Relaxed structures: Cc Ga2Se3(010) on Pm-3m SrTiO3(110)

1 cell of Ga2Se3(010) on 2 of SrTiO3(110), with [001] along [1-11]; the film is strained by +1.8% and +0.4% in the plane and −0.6% along its normal. The learned potential PET-MAD placed the film on the substrate, for up to three pairs of terminations. DFT then relaxed up to 6 Å on each side of the interface, with the rest of the substrate held and the rest of the film rigid, and the same atoms of each slab alone.

The strained slab of Cc Ga2Se3(010) alone (16 Ga and 24 Se atoms), relaxed in r2SCAN+rVV10:
40
Lattice="3.902 5.5182 0 -3.902 5.5182 0 0 0 34.56" pbc="T T F"
Se -0.158 7.168 6.506
Se 0.015 1.738 6.658
Ga 1.83 8.158 7.123
Se 1.848 4.398 8.469
Ga -0.103 0.342 8.566
Ga -0.099 5.958 8.559
Se -2.036 4.423 8.736
Ga 2.008 2.985 10.476
Se -0.149 1.758 10.568
Se 0.04 7.192 10.562
Se -1.893 4.452 12.417
Se 1.803 4.514 12.395
Ga 0.051 0.213 12.465
Ga -2.045 3.119 14.341
Se -0.091 7.14 14.27
Ga 1.855 3.123 14.415
Se -0.088 1.619 14.486
Se 2.008 4.455 16.34
Ga 0.049 5.733 16.291
Se -2.098 4.51 16.36
Se 0.058 1.693 18.216
Se -0.148 7.273 18.195
Ga -1.9 2.972 18.265
Ga -0.094 0.359 20.14
Se 1.86 4.381 20.069
Ga -0.096 5.882 20.214
Se -2.039 4.378 20.286
Ga 2 2.974 22.09
Se 0.057 7.214 22.139
Se -0.147 1.751 22.159
Se -1.916 4.429 24.002
Se 1.802 4.521 23.983
Ga 0.057 0.228 24.085
Se -0.092 7.183 25.82
Ga 1.843 3.104 25.985
Ga -2.053 3.194 26.003
Se -0.102 1.64 26.094
Ga -0.127 5.401 27.435
Se 1.963 4.503 27.891
Se -2.112 4.406 28.054
